Relaxed structures: Fm-3m Xe(100) on P-3m1 CaMg2N2(0001)

3 cells of Xe(100) on 5 of CaMg2N2(0001), with [001] along [1-100]; the film is strained by −0.3% and −4.1% in the plane and +3.2% along its normal. The learned potential PET-MAD placed the film on the substrate, for up to three pairs of terminations. DFT then relaxed up to 6 Å on each side of the interface, with the rest of the substrate held and the rest of the film rigid, and the same atoms of each slab alone.

The interface (Ca15Mg30N30Xe18), relaxed in r2SCAN+rVV10:
93
Lattice="0 6.1023 0 -8.8079 -3.0511 0 0 0 50.4" pbc="T T F"
Mg -7.046 -2.032 7.369
Mg -5.285 1.019 7.369
Mg -1.761 1.019 7.369
Mg -3.523 4.07 7.369
Mg 0 4.07 7.369
N -5.284 -1.016 7.96
N -7.046 2.035 7.96
N -3.522 2.035 7.96
N 0.001 2.035 7.96
N -1.761 5.086 7.96
Ca -8.801 -3.047 9.562
Ca -7.04 0.004 9.562
Ca -3.517 0.004 9.562
Ca -5.278 3.055 9.562
Ca -1.755 3.055 9.562
N -7.045 -2.034 11.188
N -8.807 1.017 11.188
N -5.284 1.017 11.188
N -1.761 1.017 11.188
N -3.522 4.068 11.188
Mg -5.284 -1.017 11.733
Mg -7.046 2.034 11.733
Mg -3.522 2.034 11.733
Mg 0.001 2.034 11.733
Mg -1.761 5.085 11.733
Mg -7.046 -2.034 13.422
Mg -5.285 1.017 13.422
Mg -1.762 1.017 13.422
Mg -3.523 4.068 13.422
Mg 0 4.068 13.422
N -5.285 -1.017 13.981
N -7.046 2.034 13.981
N -3.523 2.034 13.981
N 0 2.034 13.981
N -1.762 5.085 13.981
Ca -7.046 0 15.597
Ca -3.523 0 15.597
Ca 0 0 15.597
Ca -5.285 3.051 15.597
Ca -1.762 3.051 15.597
N -7.046 -2.034 17.214
N -5.285 1.017 17.214
N -1.762 1.017 17.214
N -3.523 4.068 17.214
N 0 4.068 17.214
Mg -5.285 -1.017 17.772
Mg -7.046 2.034 17.772
Mg -3.523 2.034 17.772
Mg 0 2.034 17.772
Mg -1.762 5.085 17.772
Mg -7.046 -2.035 19.468
Mg -5.285 1.017 19.468
Mg -1.761 1.016 19.468
Mg -3.523 4.068 19.468
Mg 0 4.067 19.468
N -5.285 -1.017 20.026
N -7.046 2.034 20.026
N -3.523 2.034 20.026
N 0 2.033 20.026
N -1.761 5.085 20.026
Ca -7.046 -0.002 21.637
Ca -3.523 0 21.637
Ca -1.762 3.049 21.637
Ca -5.284 3.051 21.637
Ca 0 6.1 21.637
N -7.047 -2.037 23.225
N -5.284 1.016 23.224
N -1.761 1.015 23.224
N -3.523 4.067 23.224
N 0 4.065 23.225
Mg -5.284 -1.019 23.82
Mg -7.044 2.033 23.818
Mg -3.524 2.032 23.82
Mg 0 2.032 23.818
Mg -1.763 5.084 23.818
Xe -0.022 5.468 27.247
Xe -5.893 -0.667 27.255
Xe -2.966 2.383 27.255
Xe -2.957 -0.672 30.323
Xe -5.897 2.378 30.322
Xe -0.024 2.385 30.319
Xe -5.898 -0.672 33.437
Xe -2.962 2.379 33.437
Xe -0.026 5.43 33.437
Xe -2.962 -0.672 36.596
Xe -5.898 2.379 36.596
Xe -0.026 2.379 36.596
Xe -5.898 -0.686 39.807
Xe -2.962 2.365 39.807
Xe -0.026 5.416 39.807
Xe -2.973 -0.682 43.068
Xe -5.909 2.369 43.068
Xe -0.037 2.369 43.068

The strained slab of Fm-3m Xe(100) alone (Xe18), relaxed in r2SCAN+rVV10:
18
Lattice="0 6.1023 0 -8.8079 -3.0511 0 0 0 30.24" pbc="T T F"
Xe -5.904 -0.684 7.076
Xe -2.968 2.368 7.074
Xe -0.032 5.417 7.074
Xe -2.965 -0.681 10.32
Xe -5.902 2.369 10.315
Xe -0.03 2.369 10.317
Xe -5.895 -0.672 13.535
Xe -2.959 2.379 13.535
Xe -0.023 5.43 13.535
Xe -2.959 -0.672 16.694
Xe -5.895 2.379 16.694
Xe -0.023 2.379 16.694
Xe -5.895 -0.687 19.904
Xe -2.959 2.365 19.904
Xe -0.023 5.416 19.904
Xe -2.97 -0.682 23.166
Xe -5.906 2.369 23.166
Xe -0.034 2.369 23.166
